Relaxed structures: Ba4NiSbO8

In Ba4NiSbO8, one Ba atom in 8 (site 2 of 2) was replaced by Sr or Lu. All runs used one cell of 28 atoms, in which the atoms and the lattice relaxed.

Ba4NiSbO8 (P2/m), spin-polarized, relaxed in r2SCAN (VASP):
{"group": "P2/m", "cell": {"a": 5.767, "b": 5.754, "c": 7.153, "beta": 113.75}, "sites": [["Ba", "2m", 0.3543, 0, 0.7084], ["Ba", "2n", 0.1423, 0.5, 0.2848], ["Ni", "1a", 0, 0, 0], ["O", "2m", 0.1476, 0, 0.2954], ["O", "2n", 0.3473, 0.5, 0.6943], ["O", "4o", 0.255, 0.254, 0], ["Sb", "1e", 0.5, 0.5, 0]]}

Ba4NiSbO8 (started in P2/m), spin-polarized, relaxed in PBEsol (VASP) (doubtful: it relaxed to a cell whose proportions differ from the given one's by over 8%):
{"group": "Cmmm", "cell": {"a": 5.73, "b": 12.968, "c": 5.712}, "sites": [["Ba", "4i", 0, 0.3536, 0], ["Ba", "4j", 0, 0.1421, 0.5], ["Ni", "2a", 0, 0, 0], ["O", "4i", 0, 0.1489, 0], ["O", "4j", 0, 0.3451, 0.5], ["O", "8o", 0.2476, 0.5, 0.2511], ["Sb", "2c", 0, 0.5, 0.5]]}

Sr substituting for Ba (site 2 of 2) in Ba4NiSbO8 (P2/m), 1 in 8, spin-polarized, relaxed in r2SCAN (VASP):
28
Lattice="2.8697 -6.5078 0 5.7393 -0.0001 5.738 -5.7393 0.0001 5.738" pbc="T T T"
Ni 2.87 -6.502 0.022
O 1.438 -6.494 1.472
O 4.305 -6.504 1.475
Sb 0.016 -6.502 2.869
Sr 2.873 -4.741 2.869
O 0.062 -4.508 2.869
O 2.87 -2.037 2.869
Ba 0.009 -1.879 2.869
Sb 2.854 -0.011 2.869
O -1.401 -6.482 4.282
O 1.438 -6.494 4.266
O 4.305 -6.504 4.263
O 7.137 -6.493 4.279
Ni 2.87 -6.502 5.716
Ba 0 -4.599 5.742
O 2.87 -4.572 5.677
Ba 5.739 -4.599 5.734
O 0 -1.921 5.743
Ba 2.87 -1.906 5.725
O 5.739 -1.921 5.733
O -2.869 -4.571 5.799
Ba -2.87 -1.906 5.751
O 1.397 -6.493 7.197
O 4.339 -6.482 7.194
Ba 2.866 -4.654 8.607
O -0.062 -4.515 8.607
O 2.869 -1.994 8.607
Ba -0.01 -1.859 8.607

Sr substituting for Ba (site 2 of 2) in Ba4NiSbO8 (P2/m), 1 in 8, spin-polarized, relaxed in PBEsol (VASP) (doubtful: it relaxed to a cell whose proportions differ from the given one's by over 8%):
28
Lattice="2.8524 -6.445 0 5.7047 0 5.6973 -5.7047 0 5.6973" pbc="T T T"
Ni 2.853 -6.44 0.014
O 1.445 -6.426 1.448
O 4.264 -6.435 1.45
Sb 0.015 -6.44 2.849
Sr 2.856 -4.686 2.849
O 0.055 -4.44 2.849
O 2.851 -2.047 2.849
Ba 0.007 -1.853 2.849
Sb 2.838 -0.014 2.849
O 1.445 -6.426 4.25
O 4.264 -6.435 4.247
O -1.407 -6.425 4.268
O 7.109 -6.434 4.265
O 2.853 -4.514 5.648
Ni 2.853 -6.44 5.684
O -2.852 -4.514 5.747
Ba 0 -4.548 5.701
Ba 5.705 -4.548 5.694
Ba -2.853 -1.896 5.709
O 0 -1.918 5.703
Ba 2.852 -1.896 5.685
O 5.704 -1.918 5.692
O 1.404 -6.434 7.13
O 4.297 -6.425 7.126
Ba 2.849 -4.613 8.546
O -0.055 -4.448 8.546
O 2.853 -2.002 8.546
Ba -0.008 -1.84 8.546

Lu substituting for Ba (site 2 of 2) in Ba4NiSbO8 (P2/m), 1 in 8, spin-polarized, relaxed in r2SCAN (VASP):
28
Lattice="2.8533 -6.5899 0 5.697 -0.0041 5.7024 -5.697 0.0041 5.7024" pbc="T T T"
Ni 2.85 -6.585 0.055
O -1.349 -0.049 1.545
O 4.196 -6.553 1.55
Sb 5.687 -6.563 2.851
Lu 2.784 -5.121 2.851
O 0.337 -4.615 2.851
Ba 0.059 -2.013 2.851
O 2.866 -1.993 2.851
O 4.196 -6.553 4.152
O -1.349 -0.049 4.157
O -1.37 -6.459 4.252
O 2.824 -4.56 5.304
Ni 2.85 -6.585 5.647
Ba 2.845 -1.934 5.638
Ba 0.002 -4.627 5.712
Ba 5.699 -4.631 5.693
O 0.017 -1.999 5.741
O 5.714 -2.003 5.664
Ba -2.852 -1.93 5.767
O -2.873 -4.555 6.1
O 1.381 -6.482 7.144
O 4.327 -6.463 7.153
Ba 2.833 -4.708 8.554
O -0.145 -4.55 8.554
O 2.787 -2.045 8.554
Ba -0.048 -1.886 8.554
Sb 2.858 -0.035 8.554
O 1.381 -6.482 9.963

Lu substituting for Ba (site 2 of 2) in Ba4NiSbO8 (P2/m), 1 in 8, spin-polarized, relaxed in PBEsol (VASP) (doubtful: it relaxed to a cell whose proportions differ from the given one's by over 8%):
28
Lattice="2.8437 -6.5034 0 5.6732 -0.006 5.669 -5.6732 0.006 5.669" pbc="T T T"
Ni 2.841 -6.499 0.051
O 4.164 -6.457 1.533
O -1.328 -0.037 1.526
Sb 5.666 -6.492 2.835
Lu 2.772 -5.015 2.835
O 0.347 -4.525 2.835
Ba 0.049 -1.971 2.835
O 2.847 -2.028 2.835
O 4.164 -6.457 4.136
O -1.328 -0.037 4.143
O -1.378 -6.37 4.242
O 2.815 -4.494 5.299
Ni 2.841 -6.499 5.618
O 5.692 -1.986 5.629
Ba 2.831 -1.914 5.608
Ba 0.007 -4.564 5.68
Ba 5.68 -4.57 5.658
O 0.019 -1.98 5.709
Ba -2.842 -1.908 5.73
O -2.859 -4.488 6.039
O 1.389 -6.413 7.087
O 4.295 -6.376 7.096
Ba 2.816 -4.655 8.504
O -0.126 -4.467 8.504
O 2.777 -2.051 8.504
Ba -0.043 -1.858 8.504
Sb 2.843 -0.035 8.504
O 1.389 -6.413 9.92
